Relaxed structures from a DFT study of a free-standing (100) film of 6 cation layers cut from antipolar orthorhombic (Pbca) ZrO2; indexed on a 10.1 × 5.3 × 5.1 Å cell, with 1 × (O replaced by 2 F) on each face per 27 Å² cell

They can include metastable forms, forms that only their symmetry keeps from distorting, and reference structures, such as a clean host or a free molecule. Many lattices were held, and may come from another functional. Learned potentials proposed many of the starting structures, and made any amorphous part.

A film (4 F, 22 O and 12 Zr atoms), relaxed in r2SCAN+rVV10:
38
Lattice="5.0853 0 0 0 5.2627 0 0 0 29.6" pbc="T T F"
F 4.502 1.874 6.998
O 2.134 3.636 7.623
F 4.642 4.578 7.586
Zr 3.758 2.837 8.479
Zr 1.27 5.007 8.692
O 2.543 1.265 9.404
O 5.066 1.383 9.594
O 5.067 3.906 9.926
O 2.515 4.011 10.11
Zr 3.827 0.201 10.932
Zr 1.262 2.436 10.919
O 0.66 0.629 11.88
O 3.163 1.947 11.869
O 0.632 3.272 12.667
O 3.218 4.599 12.718
Zr 3.816 2.802 13.637
Zr 1.285 5.064 13.638
O 5.068 1.236 14.563
O 2.52 1.355 14.577
O 2.542 3.867 15.036
O 0.005 3.986 15.023
Zr 3.794 0.17 15.962
Zr 1.24 2.432 15.962
O 1.894 0.641 16.933
O 4.393 1.968 16.881
O 1.867 3.261 17.719
O 4.449 4.579 17.731
Zr 3.785 2.833 18.667
Zr 1.265 5.068 18.68
O 0.013 1.381 19.489
O 2.546 1.276 19.674
O 2.546 4.015 20.006
O 5.069 3.897 20.195
Zr 1.258 2.377 20.907
Zr 3.855 0.206 21.121
O 0.393 1.007 21.976
F 2.97 1.946 22.015
F 3.116 4.504 22.602

A film (4 F, 22 O and 12 Zr atoms), relaxed in r2SCAN+rVV10:
38
Lattice="5.0853 0 0 0 5.2627 0 0 0 29.4" pbc="T T F"
F 2.824 1.788 6.985
O 0.274 3.725 7.349
F 2.877 4.48 7.293
Zr 3.877 2.819 8.262
Zr 1.278 4.998 8.465
O 0.048 1.345 9.177
O 2.572 1.154 9.488
O 2.576 3.825 9.672
O 0.044 3.954 9.878
Zr 1.326 2.418 10.735
Zr 3.848 0.154 10.754
O 0.623 0.682 11.687
O 3.199 1.965 11.737
O 0.661 3.286 12.508
O 3.158 4.577 12.463
Zr 1.286 5.069 13.446
Zr 3.838 2.797 13.463
O 5.079 1.246 14.384
O 2.536 1.358 14.402
O 2.559 3.889 14.837
O 0.019 4.011 14.85
Zr 3.806 0.184 15.79
Zr 1.258 2.448 15.775
O 4.411 1.985 16.7
O 1.91 0.66 16.759
O 1.886 3.28 17.529
O 4.463 4.594 17.559
Zr 3.798 2.845 18.489
Zr 1.277 5.082 18.501
O 0.027 1.396 19.312
O 2.558 1.29 19.499
O 2.557 4.026 19.823
O 5.081 3.911 20.022
Zr 1.27 2.391 20.734
Zr 3.866 0.219 20.942
O 0.399 1.023 21.802
F 2.98 1.959 21.841
F 3.107 4.517 22.415

A film (4 F, 22 O and 12 Zr atoms), relaxed in r2SCAN+rVV10:
38
Lattice="5.0853 0 0 0 5.2627 0 0 0 29.3" pbc="T T F"
F 2.826 1.797 7.013
F 2.876 4.491 7.333
O 0.272 3.728 7.385
Zr 3.872 2.825 8.297
Zr 1.272 5.003 8.502
O 0.042 1.351 9.214
O 2.566 1.162 9.521
O 2.57 3.832 9.709
O 0.037 3.96 9.914
Zr 3.842 0.161 10.788
Zr 1.319 2.425 10.771
O 0.616 0.689 11.723
O 3.19 1.97 11.773
O 0.653 3.293 12.544
O 3.15 4.584 12.495
Zr 3.83 2.805 13.498
Zr 1.279 5.076 13.481
O 5.068 1.251 14.423
O 2.527 1.366 14.443
O 2.552 3.9 14.866
O 0.012 4.015 14.885
Zr 3.8 0.19 15.827
Zr 1.25 2.462 15.811
O 1.93 0.682 16.813
O 4.426 1.973 16.764
O 1.889 3.295 17.535
O 4.464 4.577 17.585
Zr 3.761 2.842 18.537
Zr 1.238 5.105 18.52
O 5.043 1.306 19.395
O 2.51 1.435 19.601
O 2.515 4.105 19.785
O 5.039 3.914 20.096
Zr 3.809 0.261 20.807
Zr 1.21 2.44 21.01
O 4.812 1.535 21.924
F 2.207 0.775 21.978
F 2.27 3.466 22.287
